Relaxed point defects in Ir2P3Sb (P21)

Each is one defect in a periodic cell, named by the atoms that it adds and removes. Nearby atoms may have rearranged, and its site needn't be the most stable one. Unless it was free, the lattice is the bulk crystal's, which may come from another functional.

Ir in place of one P atom (Ir25P35Sb12, charge +1, atomic moments summing to 0.8 μB), loosely relaxed in r2SCAN+rVV10:
72
Lattice="1.4694 0 11.2504 8.2758 -6.0155 -5.6188 8.2758 6.0155 -5.6188" pbc="T T T"
Ir 14.086 0.088 -8.201
Sb 13.088 -2.242 -7.774
P 10.599 -3.698 -6.276
P 10.596 2.313 -6.275
P 13.476 0.751 -5.992
Ir 15.744 -0.054 -5.887
Ir 9.752 -0.029 -5.894
P 9.096 -2.25 -5.256
Ir 12.822 2.969 -5.346
P 9.085 3.762 -5.252
P 11.969 -0.695 -4.963
Sb 9.502 -5.254 -3.46
Sb 9.486 0.774 -3.465
Sb 15.493 0.775 -3.458
P 6.385 -3.81 -3.215
P 6.376 2.2 -3.214
P 12.385 2.204 -3.213
Ir 8.496 -2.916 -3.05
Ir 8.488 3.095 -3.041
Ir 5.795 0.09 -2.589
Ir 11.817 0.093 -2.578
P 7.906 -0.804 -2.412
P 13.924 -0.8 -2.401
P 7.92 5.202 -2.404
Sb 4.813 -2.236 -2.158
Sb 10.822 -2.228 -2.157
Sb 10.82 3.778 -2.145
P 8.318 2.306 -0.659
P 8.347 -3.674 -0.645
P 14.34 2.307 -0.648
P 5.191 0.758 -0.385
P 11.212 0.754 -0.373
Ir 1.481 -0.04 -0.277
Ir 7.476 -0.025 -0.279
Ir 13.491 -0.023 -0.268
Ir 10.479 -2.902 0.323
Ir 10.541 2.942 0.283
Ir 4.533 2.974 0.286
P 6.811 -2.246 0.368
P 12.812 -2.225 0.376
P 6.799 3.756 0.364
P 3.707 -0.7 0.642
P 15.711 -0.697 0.663
P 9.693 -0.648 0.655
P 9.606 5.22 0.721
Sb 7.223 0.789 2.15
Sb 13.227 0.772 2.163
P 10.11 -3.793 2.427
P 4.124 2.194 2.429
P 10.12 2.205 2.427
Ir 6.22 -2.915 2.568
Ir 12.222 -2.905 2.578
Ir 6.221 3.108 2.576
Ir 12.23 3.099 2.578
Ir 3.572 0.075 3.04
Ir 9.543 0.099 3.06
P 5.683 -0.813 3.193
P 11.655 -0.796 3.227
Sb 8.543 -2.222 3.478
Sb 8.544 3.775 3.489
P 6.039 2.321 4.966
P 8.946 -5.262 5.263
Ir 5.246 -0.082 5.321
P 8.945 0.762 5.266
Ir 2.723 0.653 5.447
Ir 8.294 -3.047 5.903
Ir 8.279 2.979 5.91
P 4.566 -2.264 5.988
P 7.453 -0.705 6.268
Sb 4.924 0.775 7.732
Ir 1.267 0.087 8.685
P 3.385 -0.807 8.838

Ir in place of one P atom (Ir25P35Sb12, charge -3, atomic moments summing to 0.8 μB), loosely relaxed in r2SCAN+rVV10:
72
Lattice="1.4694 0 11.2504 8.2758 -6.0155 -5.6188 8.2758 6.0155 -5.6188" pbc="T T T"
Ir 14.128 0.086 -8.235
Sb 13.087 -2.204 -7.732
P 10.63 -3.7 -6.26
P 10.572 2.284 -6.26
P 13.54 0.676 -5.983
Ir 9.629 -0.008 -5.899
Ir 15.862 -0.014 -5.922
Ir 12.821 2.952 -5.325
P 9.077 3.754 -5.257
P 9.119 -2.224 -5.244
Ir 12.185 -0.583 -4.842
Sb 9.493 -5.245 -3.478
Sb 9.493 0.763 -3.468
Sb 15.483 0.755 -3.48
P 6.395 -3.818 -3.217
P 6.363 2.205 -3.206
P 12.357 2.222 -3.149
Ir 8.486 3.083 -3.05
Ir 8.501 -2.922 -3.045
P 13.665 -0.794 -2.886
Ir 5.807 0.063 -2.579
P 7.925 -0.809 -2.408
Ir 11.692 0.203 -2.363
P 7.939 5.208 -2.43
Sb 10.819 -2.202 -2.151
Sb 4.816 -2.264 -2.137
Sb 10.794 3.798 -2.115
P 8.354 -3.711 -0.655
P 8.358 2.296 -0.647
P 14.337 2.279 -0.633
P 5.223 0.699 -0.365
Ir 7.492 -0.072 -0.265
Ir 1.484 -0.042 -0.276
Ir 13.511 -0.011 -0.198
P 11.207 0.772 -0.234
Ir 4.644 2.856 0.249
Ir 10.57 -3.036 0.288
Ir 10.551 3 0.327
P 6.871 3.726 0.337
P 6.823 -2.28 0.381
P 12.848 -2.219 0.38
P 15.704 -0.684 0.609
P 3.712 -0.727 0.65
P 9.714 -0.683 0.702
P 9.731 5.34 0.674
Sb 7.209 0.753 2.163
Sb 13.233 0.762 2.194
P 10.131 -3.804 2.422
P 4.109 2.198 2.398
P 10.099 2.214 2.451
Ir 6.214 -2.935 2.598
Ir 12.24 -2.913 2.599
Ir 6.22 3.068 2.55
Ir 12.224 3.096 2.603
Ir 9.513 0.084 3.038
Ir 3.529 0.096 3.066
P 5.639 -0.814 3.228
P 11.67 -0.795 3.291
Sb 8.548 -2.242 3.478
Sb 8.505 3.799 3.477
P 6.049 2.338 4.954
P 8.947 -5.261 5.259
P 2.95 0.772 5.267
P 8.908 0.756 5.267
Ir 5.207 -0.04 5.361
Ir 8.287 -3.05 5.903
Ir 8.267 2.976 5.906
P 4.554 -2.26 6.009
P 7.422 -0.698 6.276
Sb 4.954 0.779 7.79
Ir 1.272 0.093 8.676
P 3.379 -0.804 8.841

Sb in place of one Ir atom (Ir23P36Sb13, charge +2), loosely relaxed in r2SCAN+rVV10:
72
Lattice="1.4694 0 11.2504 8.2758 -6.0155 -5.6188 8.2758 6.0155 -5.6188" pbc="T T T"
Ir 14.081 0.098 -8.189
Sb 13.087 -2.217 -7.778
P 10.562 -3.689 -6.288
P 10.587 2.313 -6.28
P 13.472 0.739 -5.983
Ir 9.743 -0.022 -5.893
Ir 15.758 -0.045 -5.895
P 9.079 -2.247 -5.251
Ir 12.814 2.938 -5.336
P 9.085 3.774 -5.267
P 11.958 -0.696 -4.957
Sb 9.485 -5.232 -3.484
Sb 15.488 0.75 -3.462
Sb 9.491 0.803 -3.469
P 6.37 -3.808 -3.211
P 6.361 2.221 -3.216
P 12.377 2.183 -3.196
Ir 8.484 3.129 -3.053
Ir 8.48 -2.925 -3.046
P 7.843 -0.795 -2.584
Ir 5.724 0.114 -2.57
Ir 11.801 0.079 -2.551
P 13.916 -0.808 -2.399
P 7.914 5.238 -2.422
Sb 10.831 3.786 -2.161
Sb 4.806 -2.241 -2.139
Sb 10.802 -2.24 -2.141
P 8.405 2.534 -0.699
P 8.342 -3.757 -0.64
P 14.341 2.308 -0.64
P 4.95 0.796 -0.501
Ir 1.453 -0.03 -0.29
Ir 13.527 -0.027 -0.269
P 11.286 0.772 -0.328
Sb 7.794 -0.024 -0.246
Ir 10.609 -3.055 0.291
Ir 4.529 2.96 0.264
Ir 10.569 3.005 0.288
P 6.825 -2.451 0.38
P 12.866 -2.254 0.38
P 6.814 3.777 0.362
P 3.666 -0.703 0.658
P 15.726 -0.69 0.669
P 9.716 5.329 0.659
P 10.001 -0.737 0.792
Sb 13.234 0.786 2.164
Sb 7.19 0.787 2.333
P 10.124 -3.815 2.42
P 4.091 2.214 2.408
P 10.119 2.217 2.427
Ir 6.214 -2.945 2.587
Ir 12.232 -2.913 2.591
Ir 6.207 3.105 2.564
Ir 12.226 3.104 2.584
Ir 9.541 -5.924 3.045
Ir 3.533 0.093 3.034
Ir 9.554 0.086 3.067
P 5.611 -0.846 3.21
P 11.681 -0.799 3.239
Sb 8.549 -2.246 3.473
Sb 8.542 3.789 3.474
P 6.063 2.323 4.975
P 2.942 0.754 5.242
P 8.938 -5.255 5.258
Ir 5.208 -0.042 5.341
P 8.941 0.768 5.273
Ir 8.277 -3.037 5.904
Ir 8.287 2.98 5.904
P 4.568 -2.252 5.997
P 7.41 -0.695 6.261
Sb 4.892 0.783 7.748
P 3.365 -0.811 8.838

Sb in place of one Ir atom (Ir23P36Sb13, charge +4), relaxed in r2SCAN+rVV10:
72
Lattice="1.4694 0 11.2504 8.2758 -6.0155 -5.6188 8.2758 6.0155 -5.6188" pbc="T T T"
Ir 14.082 0.099 -8.189
Sb 13.081 -2.21 -7.772
P 10.569 -3.69 -6.293
P 10.597 2.318 -6.279
P 13.47 0.746 -5.992
Ir 9.743 -0.029 -5.896
Ir 15.763 -0.029 -5.893
P 9.082 -2.25 -5.266
Ir 12.817 2.954 -5.342
P 9.087 3.778 -5.259
P 11.959 -0.693 -4.959
Sb 9.485 -5.236 -3.48
Sb 15.493 0.742 -3.456
Sb 9.502 0.804 -3.474
P 6.363 -3.813 -3.22
P 6.353 2.223 -3.205
P 12.38 2.177 -3.203
Ir 8.47 -2.922 -3.059
Ir 8.483 3.115 -3.036
P 7.822 -0.808 -2.641
Ir 11.803 0.079 -2.553
Ir 5.726 0.119 -2.543
P 13.913 -0.808 -2.392
P 7.91 5.237 -2.421
Sb 4.8 -2.243 -2.155
Sb 10.834 3.78 -2.162
Sb 10.796 -2.235 -2.147
P 8.358 -3.752 -0.665
P 8.418 2.578 -0.675
P 14.344 2.291 -0.641
P 4.934 0.81 -0.474
Ir 1.466 -0.023 -0.289
Sb 7.743 -0.045 -0.273
Ir 13.522 -0.033 -0.266
P 11.281 0.77 -0.335
Ir 10.6 -3.06 0.285
Ir 4.539 2.971 0.272
Ir 10.566 2.996 0.29
P 6.828 -2.481 0.38
P 12.859 -2.249 0.382
P 6.808 3.8 0.375
P 3.659 -0.699 0.664
P 15.725 -0.691 0.673
P 9.723 5.336 0.666
P 9.977 -0.731 0.783
Sb 13.231 0.781 2.165
P 10.126 -3.818 2.414
Sb 7.178 0.792 2.441
P 4.086 2.222 2.409
P 10.12 2.217 2.434
Ir 6.218 -2.949 2.58
Ir 12.233 -2.915 2.582
Ir 6.205 3.108 2.566
Ir 12.224 3.1 2.584
Ir 3.536 0.095 3.039
Ir 9.549 0.087 3.061
P 5.581 -0.884 3.192
P 11.676 -0.805 3.235
Sb 8.554 -2.254 3.471
Sb 8.545 3.796 3.479
P 6.075 2.342 4.987
P 2.949 0.762 5.234
P 8.943 -5.256 5.253
Ir 5.257 -0.029 5.324
P 8.957 0.773 5.286
Ir 8.282 -3.045 5.898
Ir 8.294 2.976 5.913
P 4.571 -2.258 5.993
P 7.426 -0.71 6.24
Sb 4.897 0.78 7.745
Ir 1.271 0.092 8.663
P 3.368 -0.814 8.836

Sb in place of one Ir atom (Ir23P36Sb13, charge -2), loosely relaxed in r2SCAN+rVV10:
72
Lattice="1.4694 0 11.2504 8.2758 -6.0155 -5.6188 8.2758 6.0155 -5.6188" pbc="T T T"
Ir 14.081 0.082 -8.222
Sb 13.065 -2.229 -7.9
P 10.5 -3.695 -6.322
P 10.594 2.294 -6.279
P 13.485 0.732 -6.001
Ir 9.758 -0.04 -5.896
Ir 15.742 -0.046 -5.88
Ir 12.675 -3.033 -5.568
Ir 12.813 2.944 -5.382
P 9.061 -2.257 -5.274
P 9.096 3.734 -5.26
P 11.964 -0.733 -5.033
Sb 9.29 -5.239 -3.567
Sb 9.5 0.747 -3.456
Sb 15.485 0.763 -3.45
P 6.364 -3.815 -3.218
P 6.388 2.186 -3.216
P 12.384 2.157 -3.233
Ir 8.466 -2.908 -3.051
Ir 8.487 3.067 -3.012
Ir 11.831 0.047 -2.59
Ir 5.857 0.08 -2.585
P 7.934 -0.805 -2.379
P 7.905 5.172 -2.368
P 13.963 -0.826 -2.348
Sb 10.835 -2.29 -2.183
Sb 4.823 -2.23 -2.174
Sb 10.809 3.662 -2.14
P 8.326 -3.704 -0.645
P 8.278 2.325 -0.594
P 14.314 2.315 -0.633
P 5.157 0.785 -0.46
P 11.209 0.735 -0.37
Ir 1.417 -0.052 -0.329
Ir 7.458 -0.038 -0.238
Ir 13.472 -0.03 -0.245
Ir 10.544 -3.035 0.266
Ir 10.561 2.955 0.297
P 6.808 -2.265 0.383
P 12.831 -2.263 0.393
P 3.671 -0.736 0.36
P 6.719 3.719 0.457
P 9.721 5.329 0.646
P 9.686 -0.706 0.657
P 15.712 -0.705 0.653
Sb 7.184 0.774 2.197
Sb 13.217 0.763 2.173
P 4.257 2.441 2.248
P 10.076 -3.801 2.389
P 10.133 2.189 2.428
Ir 6.193 -2.927 2.595
Ir 12.164 -2.909 2.563
Ir 12.24 3.084 2.589
Sb 3.52 0.155 2.774
Ir 6.343 3.092 2.82
Ir 9.536 0.086 3.053
P 11.638 -0.803 3.213
P 5.699 -0.799 3.365
Sb 8.522 -2.228 3.472
Sb 8.645 3.779 3.513
P 6.104 2.29 5.075
P 8.906 -5.26 5.237
P 3.001 0.734 5.296
P 8.962 0.739 5.276
Ir 5.336 -0.05 5.541
Ir 8.267 -3.032 5.901
Ir 8.334 2.954 5.936
P 4.579 -2.24 6.037
P 7.497 -0.7 6.306
Sb 4.954 0.797 7.859
Ir 1.274 0.092 8.65
P 3.378 -0.812 8.816

Sb in place of one Ir atom (Ir23P36Sb13, charge +3, atomic moments summing to 0.7 μB), relaxed in r2SCAN+rVV10:
72
Lattice="1.4694 0 11.2504 8.2758 -6.0155 -5.6188 8.2758 6.0155 -5.6188" pbc="T T T"
Ir 14.081 0.097 -8.188
Sb 13.083 -2.215 -7.776
P 10.565 -3.69 -6.289
P 10.593 2.316 -6.278
P 13.47 0.743 -5.987
Ir 9.742 -0.024 -5.894
Ir 15.76 -0.034 -5.896
P 9.08 -2.248 -5.259
Ir 12.817 2.948 -5.34
P 9.085 3.775 -5.263
P 11.958 -0.696 -4.959
Sb 9.486 -5.235 -3.483
Sb 15.491 0.747 -3.458
Sb 9.498 0.804 -3.471
P 6.366 -3.812 -3.214
P 6.356 2.221 -3.212
P 12.379 2.182 -3.2
Ir 8.475 -2.925 -3.052
Ir 8.483 3.121 -3.043
P 7.832 -0.803 -2.615
Ir 5.725 0.116 -2.559
Ir 11.804 0.08 -2.554
P 13.916 -0.808 -2.395
P 7.911 5.237 -2.422
Sb 10.833 3.783 -2.16
Sb 4.803 -2.241 -2.147
Sb 10.8 -2.238 -2.143
P 8.354 -3.752 -0.654
P 8.412 2.559 -0.686
P 14.343 2.3 -0.64
P 4.943 0.801 -0.488
Ir 1.458 -0.028 -0.29
Sb 7.771 -0.038 -0.261
Ir 13.524 -0.029 -0.269
P 11.284 0.772 -0.333
Ir 10.606 -3.058 0.291
Ir 4.535 2.965 0.266
Ir 10.568 3 0.292
P 6.828 -2.469 0.382
P 12.864 -2.252 0.381
P 6.811 3.792 0.368
P 3.662 -0.702 0.661
P 15.725 -0.69 0.671
P 9.719 5.334 0.662
P 9.992 -0.733 0.786
Sb 13.232 0.784 2.164
P 10.124 -3.818 2.42
Sb 7.186 0.79 2.379
P 4.09 2.217 2.406
P 10.12 2.215 2.433
Ir 6.217 -2.945 2.583
Ir 12.232 -2.914 2.587
Ir 6.206 3.106 2.562
Ir 12.225 3.101 2.584
Ir 3.535 0.093 3.036
Ir 9.55 0.085 3.064
P 5.598 -0.862 3.203
P 11.679 -0.801 3.238
Sb 8.552 -2.25 3.474
Sb 8.544 3.791 3.477
P 6.068 2.33 4.98
P 2.944 0.759 5.237
P 8.94 -5.254 5.257
Ir 5.227 -0.036 5.335
P 8.948 0.771 5.279
Ir 8.278 -3.04 5.904
Ir 8.289 2.979 5.91
P 4.569 -2.255 5.995
P 7.415 -0.7 6.252
Sb 4.894 0.781 7.746
Ir 1.268 0.09 8.665
P 3.366 -0.814 8.837

Sb in place of one Ir atom (Ir23P36Sb13, charge +1, atomic moments summing to 0.7 μB), relaxed in r2SCAN+rVV10:
72
Lattice="1.4694 0 11.2504 8.2758 -6.0155 -5.6188 8.2758 6.0155 -5.6188" pbc="T T T"
Ir 14.083 0.092 -8.191
Sb 13.089 -2.236 -7.786
P 10.582 -3.693 -6.282
P 10.588 2.315 -6.276
P 13.472 0.74 -5.987
Ir 9.746 -0.025 -5.879
Ir 15.757 -0.042 -5.894
Ir 12.819 2.944 -5.344
P 9.088 3.774 -5.266
P 9.083 -2.251 -5.241
P 11.96 -0.701 -4.956
Sb 9.482 -5.229 -3.487
Sb 15.481 0.748 -3.461
Sb 9.475 0.785 -3.447
P 6.37 -3.809 -3.212
P 6.353 2.201 -3.244
P 12.372 2.185 -3.204
Ir 8.478 3.123 -3.052
Ir 8.478 -2.923 -3.033
Ir 5.709 0.09 -2.705
P 7.824 -0.79 -2.519
Ir 11.8 0.081 -2.549
P 13.912 -0.81 -2.397
P 7.915 5.236 -2.422
Sb 4.802 -2.232 -2.157
Sb 10.826 3.788 -2.168
Sb 10.803 -2.24 -2.142
P 8.395 2.534 -0.687
P 8.34 -3.75 -0.636
P 14.34 2.311 -0.636
P 5.072 0.762 -0.475
Ir 1.458 -0.03 -0.291
Ir 13.526 -0.026 -0.265
P 11.281 0.773 -0.332
Sb 7.758 -0.01 -0.195
Ir 10.602 -3.051 0.291
Ir 4.537 2.969 0.262
Ir 10.566 3.006 0.283
P 6.827 -2.447 0.394
P 12.861 -2.252 0.384
P 6.811 3.781 0.365
P 3.689 -0.687 0.634
P 15.729 -0.691 0.667
P 9.714 5.331 0.658
P 9.992 -0.731 0.796
Sb 13.236 0.785 2.168
P 10.119 -3.813 2.423
Sb 7.213 0.792 2.37
P 4.091 2.216 2.397
P 10.121 2.218 2.427
Ir 6.209 -2.948 2.594
Ir 12.225 -2.911 2.592
Ir 6.207 3.104 2.575
Ir 12.224 3.102 2.58
Ir 9.53 -5.922 3.048
Ir 3.532 0.095 3.02
Ir 9.574 0.088 3.081
P 5.609 -0.843 3.203
P 11.69 -0.799 3.25
Sb 8.55 -2.243 3.475
Sb 8.543 3.79 3.47
P 6.058 2.324 4.977
P 2.942 0.756 5.241
P 8.941 -5.253 5.26
Ir 5.193 -0.043 5.324
P 8.941 0.766 5.27
Ir 8.279 -3.037 5.901
Ir 8.291 2.987 5.895
P 4.565 -2.248 5.996
P 7.404 -0.693 6.243
Sb 4.872 0.781 7.744
P 3.359 -0.805 8.829

Sb in place of one Ir atom (Ir23P36Sb13, charge -1, atomic moments summing to 0.8 μB), loosely relaxed in r2SCAN+rVV10:
72
Lattice="1.4694 0 11.2504 8.2758 -6.0155 -5.6188 8.2758 6.0155 -5.6188" pbc="T T T"
Ir 14.071 0.083 -8.212
Sb 13.074 -2.235 -7.85
P 10.544 -3.695 -6.307
P 10.592 2.297 -6.285
P 13.488 0.741 -5.997
Ir 9.765 -0.039 -5.898
Ir 15.756 -0.045 -5.888
Ir 12.76 -3.028 -5.474
Ir 12.816 2.95 -5.384
P 9.076 -2.253 -5.264
P 9.09 3.737 -5.267
P 11.979 -0.714 -5.004
Sb 9.284 -5.236 -3.572
Sb 9.491 0.75 -3.467
Sb 15.486 0.773 -3.459
P 6.357 -3.815 -3.221
P 6.382 2.189 -3.218
P 12.389 2.162 -3.237
Ir 8.458 -2.908 -3.046
Ir 8.481 3.07 -3.034
Ir 5.852 0.086 -2.577
Ir 11.824 0.059 -2.587
P 7.926 -0.804 -2.389
P 13.948 -0.813 -2.376
P 7.898 5.177 -2.387
Sb 4.815 -2.229 -2.18
Sb 10.792 -2.252 -2.144
Sb 10.799 3.638 -2.141
P 8.326 -3.706 -0.643
P 8.305 2.311 -0.618
P 14.323 2.315 -0.636
P 11.214 0.735 -0.362
P 5.187 0.771 -0.434
Ir 1.428 -0.055 -0.331
Ir 13.479 -0.04 -0.256
Ir 7.469 -0.047 -0.245
Ir 10.549 -3.033 0.287
Ir 10.566 2.953 0.294
P 6.813 -2.267 0.381
P 12.827 -2.265 0.387
P 3.675 -0.741 0.365
P 6.795 3.744 0.402
P 9.731 5.331 0.647
P 9.692 -0.706 0.67
P 15.705 -0.705 0.655
Sb 7.183 0.762 2.184
Sb 13.212 0.764 2.165
P 4.158 2.413 2.323
P 10.089 -3.805 2.406
P 10.118 2.191 2.423
Ir 6.196 -2.922 2.595
Ir 12.189 -2.913 2.586
Ir 12.228 3.085 2.586
Ir 6.288 3.098 2.692
Sb 3.493 0.104 2.794
Ir 9.537 0.088 3.055
P 11.641 -0.803 3.215
P 5.7 -0.8 3.364
Sb 8.528 -2.23 3.476
Sb 8.595 3.779 3.494
P 6.09 2.29 5.044
P 8.91 -5.261 5.242
P 3.003 0.735 5.309
P 8.962 0.74 5.274
Ir 5.34 -0.045 5.53
Ir 8.276 -3.037 5.901
Ir 8.307 2.962 5.917
P 4.585 -2.239 6.036
P 7.502 -0.698 6.306
Sb 4.955 0.79 7.856
Ir 1.265 0.089 8.655
P 3.37 -0.814 8.813

P in place of one Ir atom (Ir23P37Sb12, charge +4), loosely relaxed in r2SCAN+rVV10:
72
Lattice="1.4694 0 11.2504 8.2758 -6.0155 -5.6188 8.2758 6.0155 -5.6188" pbc="T T T"
Ir 14.074 0.104 -8.193
Sb 13.076 -2.21 -7.79
P 10.549 -3.679 -6.287
P 10.594 2.314 -6.257
P 13.468 0.754 -5.994
Ir 9.712 -0.03 -5.872
Ir 15.759 -0.025 -5.903
Ir 12.83 2.977 -5.346
P 9.07 3.785 -5.261
P 9.052 -2.228 -5.217
P 11.946 -0.69 -4.962
Sb 9.472 -5.214 -3.483
Sb 15.477 0.736 -3.456
Sb 9.452 0.765 -3.41
P 6.361 -3.808 -3.205
P 6.339 2.209 -3.223
P 12.38 2.172 -3.214
Ir 8.473 3.111 -3.058
Ir 8.456 -2.901 -2.998
Ir 5.699 0.12 -2.565
Ir 11.804 0.075 -2.567
P 13.909 -0.831 -2.392
P 7.903 5.238 -2.435
P 7.803 -0.787 -2.332
Sb 4.787 -2.236 -2.163
Sb 10.816 3.774 -2.177
Sb 10.808 -2.242 -2.143
P 8.429 2.562 -0.659
P 8.379 -3.762 -0.647
P 14.332 2.292 -0.639
P 4.924 0.813 -0.53
P 11.246 0.767 -0.361
Ir 1.45 -0.017 -0.288
Ir 13.493 -0.043 -0.266
P 7.916 -0.407 -0.135
Ir 4.523 2.961 0.247
Ir 10.597 -3.068 0.291
Ir 10.56 3.003 0.298
P 6.813 3.806 0.346
P 6.882 -2.473 0.41
P 12.855 -2.26 0.379
P 3.668 -0.692 0.656
P 15.707 -0.694 0.665
P 9.723 5.341 0.667
P 9.92 -0.781 0.759
Sb 7.201 0.772 2.159
Sb 13.218 0.782 2.166
P 10.107 -3.815 2.424
P 4.084 2.216 2.386
P 10.125 2.207 2.437
Ir 6.208 3.092 2.526
Ir 6.214 -2.936 2.586
Ir 12.212 -2.905 2.591
Ir 12.213 3.104 2.592
Ir 9.532 -5.92 3.046
Ir 3.533 0.098 3.026
Ir 9.526 0.083 3.02
P 5.606 -0.845 3.181
P 11.661 -0.797 3.261
Sb 8.54 -2.247 3.498
Sb 8.528 3.79 3.46
P 6.075 2.314 4.96
P 2.956 0.756 5.234
P 8.931 -5.249 5.261
Ir 5.248 -0.027 5.306
P 8.925 0.766 5.263
Ir 8.267 -3.028 5.921
Ir 8.272 2.972 5.9
P 4.562 -2.244 5.998
P 7.408 -0.695 6.265
Sb 4.877 0.793 7.738
P 3.35 -0.81 8.838

P in place of one Ir atom (Ir23P37Sb12, charge -2), loosely relaxed in r2SCAN+rVV10:
72
Lattice="1.4694 0 11.2504 8.2758 -6.0155 -5.6188 8.2758 6.0155 -5.6188" pbc="T T T"
Ir 14.066 0.092 -8.187
Sb 13.084 -2.24 -7.823
P 10.571 -3.7 -6.286
P 10.586 2.31 -6.265
P 13.485 0.757 -5.985
Ir 9.766 -0.04 -5.88
Ir 15.746 -0.036 -5.864
Ir 12.811 2.974 -5.351
P 9.084 -2.26 -5.243
P 9.079 3.747 -5.236
P 11.988 -0.698 -4.977
Sb 9.481 -5.228 -3.456
Sb 9.488 0.764 -3.451
Sb 15.478 0.776 -3.438
P 6.37 -3.819 -3.209
P 6.393 2.192 -3.223
P 12.331 2.206 -3.187
Ir 8.47 -2.921 -3.027
Ir 8.49 3.077 -3.014
Ir 11.815 0.048 -2.582
Ir 5.835 0.085 -2.586
P 7.919 -0.809 -2.392
P 13.928 -0.826 -2.389
P 7.941 5.222 -2.392
Sb 4.811 -2.235 -2.17
Sb 10.814 -2.304 -2.142
Sb 10.801 3.835 -2.118
P 8.319 -3.711 -0.624
P 8.337 2.313 -0.633
P 14.319 2.316 -0.632
P 11.21 0.735 -0.361
P 5.214 0.771 -0.427
Ir 13.476 -0.056 -0.261
Ir 1.464 -0.041 -0.275
Ir 7.481 -0.045 -0.245
Ir 4.562 3.002 0.214
Ir 10.548 -3.049 0.295
Ir 10.557 2.94 0.293
P 6.811 -2.259 0.393
P 12.812 -2.279 0.381
P 3.71 -0.689 0.45
P 6.823 3.76 0.381
P 9.699 -0.71 0.67
P 15.706 -0.713 0.663
P 9.732 5.343 0.652
Sb 7.183 0.738 2.183
Sb 13.213 0.76 2.167
P 4.11 2.207 2.308
P 10.09 -3.817 2.421
P 10.107 2.19 2.42
Ir 6.172 -2.912 2.601
Ir 12.201 -2.925 2.598
P 3.661 0.085 2.558
Ir 6.215 3.072 2.603
Ir 12.219 3.079 2.608
Ir 9.523 -5.926 3.079
Ir 9.534 0.08 3.061
P 11.64 -0.809 3.229
P 5.576 -0.762 3.276
Sb 8.515 -2.238 3.481
Sb 8.546 3.773 3.471
P 6.051 2.274 5.009
P 2.943 0.701 5.161
P 8.94 -5.27 5.283
P 8.95 0.739 5.273
Ir 5.282 -0.057 5.464
Ir 8.277 -3.049 5.909
Ir 8.269 2.957 5.891
P 4.556 -2.25 6.02
P 7.468 -0.704 6.279
Sb 4.932 0.766 7.812
P 3.354 -0.812 8.837

P in place of one Ir atom (Ir23P37Sb12, charge +3, atomic moments summing to 0.7 μB), loosely relaxed in r2SCAN+rVV10:
72
Lattice="1.4694 0 11.2504 8.2758 -6.0155 -5.6188 8.2758 6.0155 -5.6188" pbc="T T T"
Ir 14.073 0.103 -8.193
Sb 13.079 -2.214 -7.792
P 10.545 -3.678 -6.284
P 10.588 2.321 -6.264
P 13.469 0.756 -5.993
Ir 9.711 -0.024 -5.871
Ir 15.757 -0.029 -5.901
Ir 12.838 2.978 -5.348
P 9.076 3.782 -5.26
P 9.052 -2.227 -5.215
P 11.948 -0.684 -4.961
Sb 9.472 -5.212 -3.487
Sb 15.478 0.734 -3.455
Sb 9.45 0.771 -3.405
P 6.36 -3.802 -3.201
P 6.348 2.213 -3.224
P 12.377 2.185 -3.211
Ir 8.474 3.119 -3.055
Ir 8.46 -2.899 -2.994
Ir 5.701 0.121 -2.568
Ir 11.802 0.079 -2.566
P 13.908 -0.831 -2.394
P 7.905 5.24 -2.434
P 7.805 -0.782 -2.323
Sb 4.788 -2.232 -2.158
Sb 10.819 3.783 -2.17
Sb 10.812 -2.242 -2.143
P 8.41 2.537 -0.674
P 8.377 -3.768 -0.644
P 14.329 2.303 -0.64
P 4.924 0.813 -0.53
P 11.244 0.772 -0.363
Ir 1.447 -0.017 -0.291
Ir 13.491 -0.041 -0.267
P 7.908 -0.415 -0.125
Ir 4.521 2.961 0.249
Ir 10.596 -3.068 0.292
Ir 10.56 3.003 0.288
P 6.814 3.795 0.343
P 6.885 -2.471 0.411
P 12.855 -2.261 0.378
P 3.67 -0.687 0.657
P 15.709 -0.693 0.667
P 9.721 5.332 0.663
P 9.921 -0.782 0.765
Sb 7.197 0.765 2.157
Sb 13.219 0.784 2.166
P 10.11 -3.818 2.428
P 4.085 2.214 2.39
P 10.12 2.21 2.426
Ir 6.21 3.088 2.527
Ir 6.219 -2.944 2.587
Ir 12.217 -2.907 2.59
Ir 12.216 3.105 2.581
Ir 9.53 -5.927 3.048
Ir 3.532 0.095 3.023
Ir 9.524 0.078 3.026
P 5.613 -0.841 3.179
P 11.665 -0.795 3.261
Sb 8.543 -2.251 3.496
Sb 8.535 3.78 3.464
P 6.069 2.314 4.956
P 2.951 0.751 5.234
P 8.926 -5.251 5.261
Ir 5.235 -0.028 5.308
P 8.921 0.767 5.263
Ir 8.269 -3.027 5.923
Ir 8.277 2.978 5.896
P 4.563 -2.245 5.991
P 7.409 -0.687 6.277
Sb 4.879 0.789 7.731
P 3.352 -0.808 8.832
